Relaxed point defects in CdS (F-43m)

Each is one defect in a periodic cell, named by the atoms that it adds and removes. Nearby atoms may have rearranged, and its site needn't be the most stable one. Unless it was free, the lattice is the bulk crystal's, which may come from another functional.

One interstitial K atom (Cd64KS64, charge +1), relaxed in r2SCAN:
129
Lattice="-11.7562 0 11.7562 0 11.7562 11.7562 -11.7562 11.7562 0" pbc="T T T"
Cd -0.003 0.001 0.002
Cd -5.874 5.877 0.004
Cd -8.83 8.833 0.018
Cd -2.932 0.001 2.932
Cd -5.862 2.944 2.934
Cd -8.817 5.876 2.945
Cd -2.941 5.859 2.942
Cd -11.755 8.823 2.939
Cd -8.836 11.755 2.95
Cd -11.758 14.691 2.939
Cd -5.88 8.812 2.951
S -4.411 4.405 4.414
S -7.348 7.338 4.411
S -10.286 10.272 4.413
S -13.224 13.219 4.407
Cd -5.854 0.024 5.855
Cd -8.815 2.943 5.878
Cd -2.934 2.942 5.864
Cd -11.748 5.872 5.879
Cd -5.881 5.876 5.883
Cd -0.005 5.873 5.874
Cd -8.814 8.808 5.882
Cd -2.95 8.811 5.88
Cd -11.759 11.744 5.864
Cd -5.884 11.748 5.884
Cd -8.833 14.685 5.883
S -7.346 4.399 7.349
S -10.285 7.337 7.347
S -4.408 7.338 7.35
S -13.224 10.27 7.342
S -16.158 13.228 7.344
S -10.288 13.204 7.345
S -13.225 16.164 7.344
S -7.348 10.275 7.35
Cd -8.821 0.003 8.821
Cd -11.752 2.932 8.829
Cd -5.877 2.942 8.817
Cd -8.813 5.876 8.814
Cd -2.944 5.875 8.818
Cd -11.749 8.808 8.815
Cd -5.88 8.808 8.815
Cd -0.019 8.833 8.829
Cd -8.816 11.739 8.819
Cd -14.639 11.802 8.774
Cd -2.95 11.756 8.835
Cd -11.804 14.64 8.772
Cd -5.883 14.688 8.833
Cd -17.401 9.041 8.986
Cd -9.061 17.487 9.06
S -10.28 4.398 10.281
S -13.217 7.326 10.282
S -7.345 7.337 10.287
S -10.279 10.265 10.282
S -4.411 10.272 10.287
S -19.105 13.218 10.282
S -13.22 13.217 10.304
S -7.342 13.205 10.289
S -16.167 16.161 10.282
S -13.227 19.1 10.286
S -16.02 10.413 10.429
S -10.423 16.019 10.426
Cd -5.878 5.871 11.749
Cd -11.746 11.736 11.748
Cd -14.705 14.691 11.749
Cd -8.828 2.93 11.752
Cd -11.752 5.852 11.752
Cd -14.64 8.755 11.806
Cd -8.813 8.807 11.751
Cd -2.938 8.823 11.755
Cd -5.863 11.745 11.759
Cd -17.681 11.794 11.807
Cd -8.768 14.641 11.806
Cd -2.939 14.692 11.756
Cd -11.814 17.664 11.816
S -13.226 4.399 13.227
S -16.168 7.335 13.235
S -10.281 7.326 13.218
S -19.112 10.281 13.242
S -13.224 10.287 13.226
S -7.34 10.27 13.225
S -22.045 13.22 13.228
S -16.15 13.209 13.228
S -10.3 13.217 13.222
S -4.406 13.22 13.225
S -13.231 16.134 13.233
S -19.107 16.154 13.22
S -7.34 16.166 13.227
S -16.164 19.097 13.22
S -10.285 19.1 13.229
S -13.223 22.037 13.224
Cd -11.805 8.756 14.641
Cd -8.771 11.803 14.64
Cd -17.682 14.628 14.646
Cd -14.703 11.733 14.704
Cd -11.747 14.691 14.707
Cd -20.581 17.613 14.684
Cd -14.651 17.666 14.652
Cd -17.617 20.571 14.685
S -10.427 10.415 16.02
S -16.033 16.011 16.034
S -13.233 7.335 16.17
S -16.176 10.274 16.177
S -19.116 13.217 16.177
S -13.227 13.211 16.152
S -7.341 13.23 16.16
S -22.045 16.159 16.169
S -10.28 16.162 16.169
S -19.097 19.087 16.154
S -13.218 19.097 16.165
S -16.159 22.037 16.16
Cd -8.992 9.036 17.401
Cd -17.449 17.385 17.442
Cd -14.684 20.572 17.618
Cd -11.807 11.795 17.681
Cd -14.645 14.63 17.683
S -13.241 10.282 19.113
S -16.177 13.218 19.117
S -10.281 13.22 19.106
S -19.124 16.154 19.123
S -13.219 16.155 19.108
S -22.055 19.118 19.103
K -19.107 19.1 19.107
S -16.155 19.088 19.096
S -19.09 22.055 19.089
Cd -14.686 17.616 20.579
S -13.227 13.221 22.046
S -16.169 16.161 22.045
S -22.042 22.043 22.043
S -19.103 19.12 22.054
